Relaxed structures from a DFT study of Sb on Ga's site in free-standing monolayer GaS

They can include metastable forms and reference structures, such as a clean host or a free molecule. Learned potentials proposed many of the starting structures, and made any amorphous part.

A slab (Ga71S72Sb, charge +2), relaxed in r2SCAN+rVV10:
144
Lattice="21.4627 0 0 -10.7314 18.5873 0 0 0 21" pbc="T T F"
S 3.599 2.078 8.19
S 7.165 2.068 8.225
S 10.732 2.065 8.228
S 14.298 2.068 8.225
S 17.863 2.079 8.193
S 0 2.165 8.174
S -1.796 5.179 8.22
S 1.796 5.178 8.221
S 5.373 5.171 8.225
S 8.946 5.165 8.227
S 12.518 5.165 8.227
S 16.09 5.172 8.225
S -3.579 8.266 8.228
S 0 8.264 8.227
S 3.58 8.266 8.227
S 7.154 8.261 8.227
S 10.732 8.258 8.226
S 14.309 8.261 8.227
S 8.94 11.349 8.225
S 12.523 11.349 8.225
S -5.362 11.355 8.227
S -1.787 11.36 8.229
S 1.788 11.36 8.23
S 5.363 11.355 8.227
S -7.145 14.444 8.22
S 7.145 14.444 8.221
S 10.732 14.431 8.19
S -3.575 14.456 8.227
S 0.001 14.456 8.23
S 3.576 14.456 8.227
S -8.857 17.504 8.173
S 8.856 17.505 8.175
S -5.349 17.554 8.221
S -1.783 17.554 8.227
S 1.783 17.554 8.228
S 5.349 17.554 8.22
Ga 0 0 8.67
Ga 3.643 0.041 9.271
Ga 7.181 0.008 9.302
Ga 10.731 0.005 9.308
Ga 14.282 0.008 9.301
Ga 17.817 0.041 9.273
Ga 1.858 3.136 9.271
Ga 5.402 3.119 9.294
Ga 8.956 3.107 9.305
Ga 12.507 3.107 9.306
Ga 16.06 3.12 9.296
Ga 19.604 3.138 9.273
Ga 0 6.213 9.298
Ga 3.598 6.216 9.301
Ga 7.169 6.202 9.305
Ga 10.732 6.196 9.307
Ga 14.295 6.203 9.305
Ga 17.866 6.216 9.302
Ga -1.79 9.3 9.305
Ga 1.791 9.299 9.305
Ga 5.37 9.292 9.307
Ga 8.945 9.278 9.305
Ga 12.519 9.278 9.305
Ga 16.093 9.291 9.307
Ga -3.572 12.387 9.305
Ga 0.001 12.392 9.308
Ga 3.574 12.387 9.305
Ga 7.147 12.365 9.302
Ga 10.732 12.35 9.296
Ga 14.316 12.365 9.3
Ga 8.945 15.409 9.272
Ga 12.518 15.41 9.272
Ga -5.351 15.481 9.297
Ga -1.782 15.489 9.305
Ga 1.783 15.489 9.305
Ga 5.351 15.482 9.298
Sb 0.003 -0.001 11.595
Ga 3.667 0.046 11.707
Ga 7.181 0.01 11.741
Ga 10.732 0.005 11.748
Ga 14.283 0.009 11.742
Ga 17.797 0.044 11.709
Ga 5.402 3.119 11.737
Ga 8.955 3.107 11.746
Ga 12.508 3.107 11.746
Ga 16.062 3.119 11.738
Ga 1.873 3.151 11.708
Ga 19.593 3.153 11.709
Ga 0 6.212 11.732
Ga 3.599 6.214 11.741
Ga 7.169 6.202 11.745
Ga 10.732 6.196 11.748
Ga 14.295 6.202 11.746
Ga 17.866 6.214 11.742
Ga -1.79 9.299 11.744
Ga 1.791 9.298 11.743
Ga 5.37 9.291 11.747
Ga 8.945 9.279 11.745
Ga 12.519 9.279 11.745
Ga 16.093 9.291 11.747
Ga -3.573 12.388 11.744
Ga 0.001 12.392 11.746
Ga 3.575 12.388 11.743
Ga 7.15 12.364 11.741
Ga 10.732 12.351 11.738
Ga 14.314 12.364 11.74
Ga 8.939 15.389 11.708
Ga 12.526 15.388 11.709
Ga -5.351 15.481 11.731
Ga -1.783 15.489 11.743
Ga 1.784 15.489 11.744
Ga 5.352 15.482 11.733
S 0 2.096 12.801
S 3.587 2.071 12.818
S 7.158 2.068 12.82
S 10.731 2.066 12.826
S 14.305 2.068 12.82
S 17.877 2.07 12.817
S -1.787 5.16 12.814
S 1.789 5.16 12.81
S 5.37 5.166 12.819
S 8.945 5.164 12.826
S 12.519 5.164 12.827
S 16.094 5.166 12.82
S -3.576 8.261 12.824
S 0.001 8.255 12.818
S 3.577 8.261 12.824
S 7.156 8.261 12.825
S 10.732 8.26 12.826
S 14.308 8.261 12.826
S -5.365 11.36 12.823
S -1.789 11.359 12.822
S 1.79 11.359 12.822
S 5.366 11.36 12.824
S 8.943 11.354 12.819
S 12.521 11.355 12.819
S 10.732 14.446 12.819
S -7.156 14.459 12.812
S -3.582 14.46 12.817
S 0.001 14.458 12.822
S 3.583 14.459 12.818
S 7.158 14.459 12.811
S -8.914 17.538 12.803
S 8.917 17.539 12.8
S -5.369 17.556 12.811
S -1.788 17.554 12.824
S 1.79 17.554 12.824
S 5.369 17.556 12.813

A slab (Ga71S72Sb), relaxed in r2SCAN+rVV10:
144
Lattice="21.4627 0 0 -10.7314 18.5873 0 0 0 21" pbc="T T F"
S -0.006 2.207 7.755
S 8.816 17.488 7.751
S 14.273 2.073 7.915
S 17.855 2.083 7.869
S -1.811 5.228 7.891
S 16.073 5.19 7.914
S -3.594 8.299 7.941
S 0.001 8.282 7.948
S 3.56 14.446 7.947
S 5.299 17.543 7.892
S 1.748 17.551 7.942
S 7.13 2.058 8.009
S 10.701 2.066 7.968
S 5.359 5.14 8.003
S 1.802 5.173 7.962
S 8.928 5.163 7.984
S 12.497 5.176 7.951
S 3.583 8.26 7.976
S 7.154 8.26 7.991
S 10.724 8.273 7.984
S 14.292 8.287 7.967
S -5.382 11.396 7.991
S -1.802 11.378 7.979
S 1.785 11.361 7.966
S 5.37 11.355 7.976
S 8.959 11.375 8.001
S 12.514 11.382 8.006
S 7.153 14.44 7.961
S -3.612 14.477 8.03
S -0.023 14.46 7.979
S -1.829 17.551 7.993
S 3.575 1.991 8.105
S 10.795 14.494 8.102
S -9.012 17.595 8.122
S -7.205 14.519 8.16
S -5.446 17.568 8.16
Ga 21.212 0.143 8.731
Ga -1.807 3.143 8.902
Ga 7.109 18.581 8.902
Ga 10.704 -0.002 9.04
Ga 14.27 0.007 8.992
Ga 1.768 3.102 9.015
Ga 12.497 3.106 9.017
Ga 16.067 3.115 8.965
Ga -0.009 6.211 9
Ga 10.718 6.203 9.048
Ga 14.29 6.211 9.017
Ga 17.861 6.227 8.991
Ga -5.378 9.318 9.039
Ga -1.796 9.304 9.028
Ga 1.79 9.297 9.039
Ga -0.004 12.394 9.048
Ga 3.575 12.39 9.038
Ga 1.776 15.491 9.029
Ga 5.349 15.49 9
Ga 8.93 15.505 9.012
Ga 7.143 0.008 9.112
Ga 5.363 3.088 9.113
Ga 8.923 3.097 9.063
Ga 3.582 6.2 9.058
Ga 7.147 6.192 9.066
Ga 5.366 9.294 9.057
Ga 8.942 9.301 9.066
Ga 12.511 9.31 9.062
Ga -3.587 12.403 9.078
Ga 7.154 12.386 9.057
Ga 10.739 12.398 9.111
Ga 14.296 12.397 9.11
Ga -1.804 15.493 9.079
Ga -5.366 15.49 9.192
Ga -8.965 15.575 9.313
Ga -7.24 18.562 9.316
Ga 17.853 0.018 11.337
Ga 19.638 3.125 11.337
Sb -10.581 18.512 11.33
Ga 14.303 0.009 11.429
Ga 16.073 3.112 11.401
Ga -0.008 6.196 11.437
Ga 17.874 6.199 11.428
Ga 5.364 15.497 11.436
Ga 1.816 3.103 11.46
Ga 5.368 3.078 11.548
Ga 8.938 3.1 11.502
Ga 12.513 3.105 11.455
Ga 3.585 6.194 11.494
Ga 7.15 6.193 11.505
Ga 10.725 6.199 11.485
Ga 14.299 6.199 11.454
Ga -5.353 9.277 11.475
Ga -1.782 9.282 11.466
Ga 1.794 9.289 11.476
Ga 5.368 9.294 11.495
Ga 8.943 9.298 11.504
Ga 12.516 9.296 11.5
Ga -7.119 12.337 11.536
Ga -3.557 12.373 11.517
Ga 0.015 12.384 11.484
Ga 3.585 12.391 11.476
Ga 7.161 12.387 11.494
Ga 10.75 12.398 11.545
Ga -1.762 15.482 11.518
Ga 1.803 15.49 11.466
Ga 8.956 15.465 11.457
Ga -3.513 18.583 11.538
Ga 0.021 18.585 11.476
Ga -5.313 15.459 11.623
Ga -8.834 15.573 11.805
Ga -7.175 18.448 11.807
S 17.883 2.067 12.427
S -0.061 2.101 12.482
S 10.746 2.067 12.548
S 14.316 2.071 12.505
S -1.802 5.149 12.484
S 1.767 5.158 12.533
S 12.523 5.162 12.54
S 16.096 5.155 12.504
S -3.565 8.234 12.536
S 0.003 8.243 12.535
S 14.315 8.248 12.547
S 3.597 14.464 12.535
S 7.152 14.48 12.531
S 1.82 17.558 12.536
S 5.377 17.575 12.483
S 8.895 17.591 12.48
S 3.55 2.081 12.617
S 7.175 2.07 12.612
S 5.361 5.167 12.588
S 8.946 5.167 12.571
S 3.574 8.259 12.564
S 7.152 8.262 12.573
S 10.73 8.256 12.57
S -5.324 11.301 12.592
S -1.759 11.331 12.561
S 12.527 11.338 12.61
S 1.804 11.351 12.554
S 5.367 11.364 12.564
S 8.938 11.36 12.587
S -3.502 14.413 12.633
S 0.04 14.446 12.562
S 10.704 14.468 12.615
S -1.718 17.547 12.593
S -7.061 14.329 12.668
S -5.21 17.537 12.671
S -8.486 17.286 13.249

A slab (Ga71S72Sb), relaxed in r2SCAN+rVV10:
144
Lattice="21.4627 0 0 -10.7314 18.5873 0 0 0 21" pbc="T T F"
S -8.823 17.482 7.752
S 8.825 17.483 7.758
S 10.733 8.236 7.944
S -5.341 11.328 7.935
S 5.344 11.328 7.935
S 8.933 11.326 7.908
S 12.532 11.326 7.908
S -7.11 14.408 7.886
S -3.559 14.45 7.941
S 3.561 14.45 7.942
S 7.112 14.408 7.887
S 10.732 14.424 7.865
S 7.133 2.073 7.997
S 10.733 2.067 7.986
S 14.333 2.073 7.999
S 5.35 5.148 8.001
S 16.116 5.147 8.003
S 8.937 5.152 7.977
S 12.529 5.152 7.979
S -3.553 8.23 7.986
S 0.001 8.223 8.024
S 3.555 8.23 7.984
S 7.142 8.236 7.96
S 14.324 8.235 7.961
S -1.778 11.339 7.972
S 1.781 11.34 7.972
S 0.001 14.455 7.96
S -5.35 17.564 7.956
S -1.786 17.563 7.97
S 1.789 17.563 7.971
S 5.353 17.563 7.958
S 0.002 1.99 8.118
S 3.514 2.103 8.099
S 17.952 2.103 8.103
S -1.759 5.089 8.158
S 1.761 5.09 8.155
Ga 10.734 18.306 8.732
Ga -8.913 15.456 8.898
Ga 8.916 15.454 8.9
Ga 10.733 6.182 9.041
Ga -5.349 9.273 9.033
Ga 5.352 9.273 9.031
Ga 8.94 9.272 9.009
Ga 12.525 9.272 9.01
Ga -3.571 12.382 9.021
Ga 0.001 12.389 9.04
Ga 3.573 12.382 9.021
Ga 7.142 12.357 8.985
Ga 10.733 12.359 8.959
Ga 14.323 12.357 8.985
Ga -5.357 15.477 8.994
Ga -1.785 15.49 9.032
Ga 1.787 15.49 9.032
Ga 5.359 15.476 8.996
Ga -7.16 18.571 9.01
Ga 7.161 18.571 9.015
Ga 7.161 0.004 9.052
Ga 10.733 0.001 9.052
Ga 14.304 0.004 9.054
Ga 5.358 3.103 9.107
Ga 8.938 3.095 9.06
Ga 12.528 3.095 9.061
Ga 16.108 3.103 9.111
Ga 3.581 6.185 9.104
Ga 7.146 6.181 9.056
Ga 14.32 6.181 9.057
Ga 17.885 6.185 9.107
Ga -1.783 9.281 9.072
Ga 1.785 9.281 9.071
Ga 0.001 6.198 9.188
Ga -1.723 3.039 9.313
Ga 1.727 3.04 9.311
Sb -0.003 0.173 11.329
Ga 8.94 15.448 11.335
Ga 12.523 15.451 11.334
Ga 8.946 9.285 11.447
Ga 12.519 9.286 11.447
Ga 7.159 12.382 11.422
Ga 10.733 12.365 11.395
Ga 14.305 12.384 11.422
Ga -5.37 15.486 11.431
Ga 5.371 15.485 11.432
Ga 3.594 0.026 11.454
Ga 7.156 0.01 11.489
Ga 10.732 0.003 11.489
Ga 14.308 0.009 11.49
Ga 17.869 0.024 11.46
Ga 5.352 3.113 11.542
Ga 8.94 3.097 11.499
Ga 12.526 3.097 11.5
Ga 16.114 3.112 11.545
Ga 7.156 6.193 11.494
Ga 10.733 6.191 11.478
Ga 14.31 6.192 11.496
Ga -3.606 6.256 11.532
Ga 3.609 6.256 11.53
Ga -5.373 9.315 11.469
Ga -1.794 9.322 11.511
Ga 1.796 9.321 11.511
Ga 5.375 9.314 11.468
Ga -3.584 12.405 11.459
Ga 0.001 12.41 11.477
Ga 3.585 12.404 11.459
Ga -1.791 15.499 11.469
Ga 1.791 15.498 11.47
Ga 0.002 6.258 11.618
Ga -1.658 3.151 11.804
Ga 1.662 3.152 11.802
S 10.733 14.454 12.424
S 7.164 8.275 12.54
S 10.733 8.266 12.533
S 14.301 8.275 12.541
S -5.383 11.386 12.529
S 5.385 11.385 12.529
S 8.952 11.363 12.498
S 12.513 11.364 12.498
S -7.175 14.457 12.478
S -3.592 14.471 12.529
S 0 14.475 12.547
S 3.592 14.47 12.529
S 7.176 14.454 12.48
S -8.948 17.493 12.476
S -5.383 17.542 12.527
S 5.382 17.54 12.53
S 8.946 17.488 12.48
S 3.582 2.038 12.613
S 17.884 2.037 12.617
S 7.157 2.062 12.582
S 10.732 2.064 12.567
S 14.308 2.061 12.584
S 5.382 5.181 12.604
S 8.95 5.166 12.564
S 12.515 5.166 12.565
S 16.083 5.182 12.608
S -3.605 8.329 12.587
S 3.608 8.328 12.586
S 0.001 8.35 12.627
S -1.798 11.401 12.554
S 1.799 11.401 12.554
S -1.792 17.555 12.558
S 1.792 17.554 12.559
S -1.851 5.309 12.664
S 1.855 5.31 12.663
S 0.004 2.604 13.248

A slab (Ga71S72Sb), relaxed in r2SCAN+rVV10:
144
Lattice="21.4627 0 0 -10.7314 18.5873 0 0 0 21" pbc="T T F"
S 8.769 17.454 8.049
S 14.291 2.065 8.238
S 17.869 2.065 8.231
S 16.093 5.168 8.244
S 14.306 8.26 8.248
S 5.352 11.341 8.248
S 8.935 11.344 8.238
S 12.522 11.353 8.245
S 3.559 14.446 8.243
S 7.127 14.423 8.231
S 10.723 14.442 8.232
S 5.323 17.547 8.231
S 1.766 17.551 8.248
S -0.004 2.105 8.26
S 7.141 2.06 8.302
S 10.717 2.064 8.264
S -1.787 5.177 8.268
S 1.788 5.16 8.281
S 5.355 5.154 8.301
S 8.931 5.156 8.274
S 12.511 5.162 8.251
S 3.572 8.248 8.281
S 7.146 8.249 8.264
S -3.578 8.265 8.251
S -0.001 8.255 8.277
S 10.726 8.253 8.252
S -5.363 11.356 8.251
S -1.791 11.357 8.259
S 1.781 11.351 8.261
S -7.142 14.451 8.268
S -3.583 14.458 8.278
S -0.011 14.454 8.261
S -8.91 17.531 8.261
S -5.369 17.556 8.282
S -1.802 17.556 8.281
S 3.566 2.059 8.372
Ga 10.549 18.482 8.945
Ga 10.726 -0.001 9.34
Ga 14.284 0 9.319
Ga 12.512 3.097 9.326
Ga 16.078 3.099 9.312
Ga 19.634 3.108 9.321
Ga 10.726 6.193 9.333
Ga 14.302 6.195 9.322
Ga 17.875 6.204 9.327
Ga -1.794 9.294 9.336
Ga 1.786 9.293 9.347
Ga 5.363 9.289 9.34
Ga 8.939 9.287 9.326
Ga 12.516 9.288 9.322
Ga 16.094 9.292 9.325
Ga -3.579 12.386 9.336
Ga -0.003 12.389 9.335
Ga 3.572 12.386 9.327
Ga 7.142 12.37 9.319
Ga 10.723 12.374 9.312
Ga 14.311 12.378 9.328
Ga 12.509 15.449 9.322
Ga -1.79 15.487 9.347
Ga 1.782 15.487 9.327
Ga 5.349 15.479 9.313
Ga 8.911 15.454 9.309
Ga 7.108 18.577 9.309
Ga 1.79 3.113 9.427
Ga 5.378 3.105 9.4
Ga 8.94 3.095 9.355
Ga 0.008 6.194 9.358
Ga 3.566 6.193 9.371
Ga 7.151 6.194 9.355
Ga -5.363 15.497 9.358
Ga -7.14 18.582 9.428
Ga -3.585 18.579 9.371
Sb 0.711 0.41 11.342
Ga 16.087 3.092 11.748
Ga 10.721 12.385 11.749
Ga 5.376 15.495 11.75
Ga 10.755 -0.001 11.776
Ga 5.389 3.111 11.834
Ga 8.952 3.098 11.792
Ga 12.522 3.097 11.764
Ga 19.613 3.138 11.758
Ga 0.008 6.215 11.8
Ga 3.584 6.228 11.813
Ga 7.159 6.204 11.792
Ga 10.732 6.196 11.77
Ga 14.305 6.194 11.759
Ga 17.87 6.213 11.764
Ga -1.794 9.301 11.772
Ga 1.792 9.307 11.783
Ga 5.377 9.314 11.776
Ga 8.943 9.296 11.764
Ga 12.517 9.291 11.759
Ga 16.093 9.291 11.762
Ga -3.573 12.382 11.772
Ga 0.004 12.394 11.773
Ga 3.584 12.399 11.765
Ga 7.161 12.406 11.754
Ga 14.316 12.369 11.765
Ga 12.524 15.416 11.758
Ga -5.345 15.485 11.8
Ga -1.775 15.485 11.784
Ga 1.799 15.491 11.765
Ga 8.953 15.584 11.754
Ga 7.241 18.549 11.754
Ga -3.545 18.577 11.813
Ga 3.594 18.585 11.753
Ga 1.818 3.21 11.867
Ga -7.041 18.556 11.868
S 14.309 2.063 12.831
S 17.868 2.054 12.81
S -1.807 5.188 12.846
S 12.522 5.162 12.839
S 16.092 5.159 12.829
S -3.585 8.269 12.845
S 10.732 8.263 12.839
S 14.305 8.259 12.834
S -5.363 11.348 12.846
S -1.785 11.361 12.849
S 1.795 11.372 12.849
S 5.376 11.378 12.841
S 8.941 11.36 12.831
S 12.514 11.356 12.829
S -7.142 14.428 12.846
S 10.712 14.447 12.81
S 0.015 14.455 12.849
S 3.589 14.463 12.833
S 7.173 14.473 12.801
S 1.811 17.553 12.841
S 5.389 17.562 12.801
S 9.032 17.606 12.764
S 3.592 2.074 12.897
S 7.178 2.061 12.887
S 10.745 2.064 12.853
S -0.057 2.183 12.911
S 5.374 5.185 12.887
S 8.95 5.167 12.859
S -0.007 8.284 12.856
S 3.591 8.298 12.864
S 7.16 8.273 12.853
S -3.56 14.439 12.856
S -8.869 17.446 12.91
S -1.75 17.548 12.864
S 1.8 5.264 12.95
S -5.272 17.513 12.951

A slab (Ga71S72Sb, charge +1, net moment 1 μB), relaxed in r2SCAN+rVV10:
144
Lattice="21.4627 0 0 -10.7314 18.5873 0 0 0 21" pbc="T T F"
S 17.86 2.081 8.025
S -0.002 2.185 7.961
S -1.804 5.207 8.049
S 5.321 17.548 8.049
S 8.836 17.495 7.951
S 7.145 2.062 8.123
S 10.714 2.066 8.098
S 14.284 2.071 8.064
S 1.8 5.175 8.093
S 5.365 5.153 8.118
S 8.935 5.163 8.109
S 12.505 5.171 8.087
S 16.08 5.181 8.064
S -3.588 8.285 8.081
S 0.001 8.274 8.084
S 3.582 8.262 8.101
S 7.155 8.259 8.111
S 10.727 8.266 8.107
S 14.299 8.275 8.095
S -5.375 11.379 8.111
S -1.796 11.37 8.102
S 1.787 11.36 8.095
S 5.367 11.354 8.1
S 8.95 11.361 8.114
S 12.519 11.366 8.118
S 7.149 14.44 8.088
S -3.595 14.468 8.131
S -0.013 14.459 8.102
S 3.566 14.45 8.083
S -1.811 17.554 8.114
S 1.763 17.553 8.082
S 3.586 2.032 8.16
S -7.178 14.486 8.194
S 10.765 14.463 8.153
S -8.953 17.56 8.161
S -5.404 17.562 8.198
Ga 21.327 0.074 8.772
Ga 14.276 0.007 9.141
Ga 17.832 0.012 9.076
Ga 1.805 3.119 9.148
Ga 16.065 3.116 9.123
Ga 19.635 3.14 9.078
Ga -0.006 6.213 9.145
Ga 17.863 6.222 9.141
Ga 5.349 15.486 9.143
Ga 8.933 15.464 9.14
Ga 7.158 0.008 9.213
Ga 10.717 0.002 9.173
Ga 5.381 3.103 9.211
Ga 8.939 3.102 9.188
Ga 12.503 3.106 9.158
Ga 3.589 6.207 9.181
Ga 7.156 6.196 9.189
Ga 10.724 6.199 9.177
Ga 14.292 6.206 9.157
Ga -1.794 9.302 9.163
Ga 1.79 9.298 9.169
Ga 5.368 9.293 9.182
Ga 8.943 9.29 9.187
Ga 12.514 9.294 9.184
Ga 16.088 9.305 9.171
Ga -3.58 12.395 9.192
Ga -0.002 12.393 9.174
Ga 3.575 12.389 9.169
Ga 7.151 12.375 9.178
Ga 10.735 12.373 9.205
Ga 14.304 12.383 9.209
Ga -5.359 15.485 9.248
Ga -1.793 15.491 9.193
Ga 1.78 15.49 9.163
Ga 3.558 0.003 9.3
Ga 12.507 15.501 9.294
Ga 17.83 0.033 11.51
Ga 19.612 3.14 11.512
Sb -10.622 18.543 11.505
Ga 7.202 0.004 11.647
Ga 10.745 0.002 11.611
Ga 14.296 0.009 11.58
Ga 1.842 3.129 11.588
Ga 5.385 3.098 11.649
Ga 8.947 3.103 11.627
Ga 12.511 3.105 11.597
Ga 16.067 3.115 11.563
Ga -0.004 6.204 11.581
Ga 3.592 6.205 11.619
Ga 7.158 6.197 11.628
Ga 10.729 6.197 11.616
Ga 14.297 6.199 11.596
Ga 17.869 6.207 11.579
Ga -1.786 9.289 11.601
Ga 1.793 9.294 11.607
Ga 5.369 9.293 11.621
Ga 8.944 9.288 11.626
Ga 12.517 9.286 11.624
Ga 16.101 9.283 11.609
Ga 14.329 12.347 11.643
Ga -3.564 12.378 11.631
Ga 0.009 12.387 11.612
Ga 3.581 12.39 11.607
Ga 7.157 12.376 11.616
Ga 10.741 12.37 11.643
Ga 8.949 15.43 11.58
Ga -1.77 15.485 11.632
Ga 1.796 15.49 11.601
Ga 5.36 15.49 11.578
Ga -5.326 15.466 11.681
Ga -8.876 15.474 11.754
Ga -7.112 18.533 11.76
S -0.038 2.112 12.646
S 17.879 2.069 12.613
S -1.796 5.155 12.642
S 5.378 17.567 12.639
S 8.905 17.568 12.637
S 3.568 2.074 12.721
S 7.168 2.069 12.723
S 10.741 2.066 12.687
S 14.311 2.069 12.658
S 1.778 5.162 12.673
S 5.365 5.167 12.709
S 8.946 5.166 12.701
S 12.522 5.162 12.68
S 16.095 5.159 12.657
S -3.57 8.247 12.676
S 0.002 8.249 12.674
S 3.576 8.262 12.694
S 7.153 8.262 12.7
S 10.731 8.257 12.699
S 14.312 8.252 12.685
S -5.343 11.328 12.709
S -1.771 11.343 12.69
S 12.524 11.344 12.718
S 1.798 11.355 12.685
S 5.367 11.363 12.692
S 8.94 11.357 12.705
S -7.101 14.389 12.749
S -3.537 14.433 12.729
S 0.024 14.451 12.69
S 3.592 14.463 12.672
S 7.156 14.471 12.668
S 10.719 14.455 12.715
S -1.749 17.55 12.711
S 1.808 17.556 12.677
S -5.282 17.54 12.753
S -8.697 17.405 13.049

A slab (Ga71S72Sb, charge +1, net moment 1 μB), relaxed in r2SCAN+rVV10:
144
Lattice="21.4627 0 0 -10.7314 18.5873 0 0 0 21" pbc="T T F"
S 8.816 17.482 8.018
S -0.011 2.1 8.226
S 10.712 2.064 8.232
S 14.29 2.07 8.207
S 17.874 2.088 8.197
S -1.79 5.174 8.235
S 8.926 5.154 8.236
S 12.505 5.16 8.216
S 16.087 5.171 8.205
S 3.571 8.247 8.24
S 7.143 8.244 8.231
S 10.722 8.248 8.214
S -3.575 8.266 8.208
S 0.003 8.257 8.234
S 14.305 8.257 8.206
S 5.359 11.344 8.218
S 8.935 11.338 8.201
S 12.523 11.343 8.199
S -5.356 11.352 8.204
S -1.783 11.359 8.221
S 1.789 11.354 8.225
S -7.137 14.44 8.214
S 7.137 14.428 8.188
S 10.741 14.433 8.182
S -3.574 14.459 8.227
S -0.002 14.458 8.224
S 3.569 14.452 8.205
S -8.899 17.518 8.198
S -1.799 17.557 8.237
S 1.775 17.557 8.22
S 5.335 17.556 8.191
S 3.554 2.058 8.305
S 7.133 2.062 8.257
S 1.781 5.141 8.281
S 5.351 5.147 8.258
S -5.38 17.558 8.267
Ga 10.631 18.506 8.899
Ga 17.857 0.007 9.216
Ga 8.933 15.46 9.209
Ga 7.159 0 9.328
Ga 10.725 0.001 9.306
Ga 14.287 0.009 9.285
Ga 8.933 3.096 9.318
Ga 12.503 3.101 9.294
Ga 16.065 3.113 9.277
Ga 19.635 3.121 9.3
Ga -0.006 6.208 9.323
Ga 3.578 6.197 9.333
Ga 7.148 6.188 9.319
Ga 10.72 6.189 9.298
Ga 14.293 6.197 9.285
Ga 17.865 6.212 9.287
Ga -1.791 9.296 9.296
Ga 1.789 9.296 9.309
Ga 5.362 9.286 9.306
Ga 8.937 9.276 9.292
Ga 12.514 9.278 9.282
Ga 16.094 9.289 9.281
Ga -3.574 12.386 9.292
Ga 0.003 12.392 9.298
Ga 3.577 12.389 9.292
Ga 7.15 12.368 9.281
Ga 10.728 12.355 9.267
Ga 14.315 12.362 9.278
Ga 12.527 15.435 9.271
Ga -5.356 15.476 9.309
Ga -1.785 15.488 9.306
Ga 1.787 15.49 9.293
Ga 5.355 15.483 9.263
Ga 1.781 3.094 9.379
Ga 5.367 3.1 9.352
Ga -7.152 18.584 9.357
Sb 0.243 0.146 11.626
Ga 8.986 15.481 11.649
Ga 10.748 0.002 11.745
Ga 14.32 0.014 11.723
Ga 17.895 0.046 11.656
Ga 12.507 3.102 11.733
Ga 16.063 3.119 11.715
Ga 19.609 3.184 11.741
Ga 10.723 6.191 11.737
Ga 14.292 6.199 11.724
Ga 17.853 6.235 11.723
Ga -1.792 9.306 11.735
Ga 1.795 9.311 11.748
Ga 5.376 9.309 11.745
Ga 8.94 9.281 11.731
Ga 12.514 9.278 11.72
Ga 16.092 9.291 11.719
Ga 14.325 12.346 11.715
Ga -3.569 12.384 11.731
Ga 0.011 12.398 11.736
Ga 3.59 12.404 11.731
Ga 7.172 12.396 11.719
Ga 10.731 12.352 11.705
Ga 12.558 15.379 11.708
Ga -5.341 15.464 11.745
Ga -1.771 15.488 11.744
Ga 1.805 15.495 11.731
Ga 5.381 15.499 11.697
Ga 7.186 -0.001 11.765
Ga 5.363 3.098 11.791
Ga 8.938 3.098 11.757
Ga 1.78 3.162 11.828
Ga -0.009 6.233 11.759
Ga 3.591 6.225 11.77
Ga 7.152 6.193 11.758
Ga -7.095 18.561 11.803
S 9.044 17.615 12.721
S 7.154 2.059 12.848
S 10.733 2.064 12.821
S 14.305 2.071 12.804
S 17.862 2.073 12.78
S -1.825 5.221 12.819
S 5.361 5.167 12.85
S 8.941 5.162 12.827
S 12.515 5.163 12.808
S 16.085 5.171 12.799
S -3.587 8.28 12.809
S -0.002 8.289 12.825
S 3.587 8.29 12.832
S 7.155 8.264 12.82
S 10.729 8.258 12.806
S 14.304 8.26 12.798
S -5.357 11.345 12.805
S 12.52 11.348 12.791
S -1.781 11.366 12.81
S 1.804 11.378 12.814
S 5.386 11.386 12.807
S 8.947 11.355 12.799
S -7.128 14.403 12.805
S -3.559 14.444 12.818
S 10.728 14.437 12.766
S 0.021 14.462 12.813
S 3.609 14.476 12.797
S 7.201 14.502 12.758
S -5.322 17.525 12.848
S -1.762 17.549 12.829
S 1.819 17.559 12.808
S 5.425 17.572 12.762
S 3.55 2.048 12.863
S 1.789 5.223 12.86
S -8.827 17.384 12.925
S -0.09 2.272 12.982
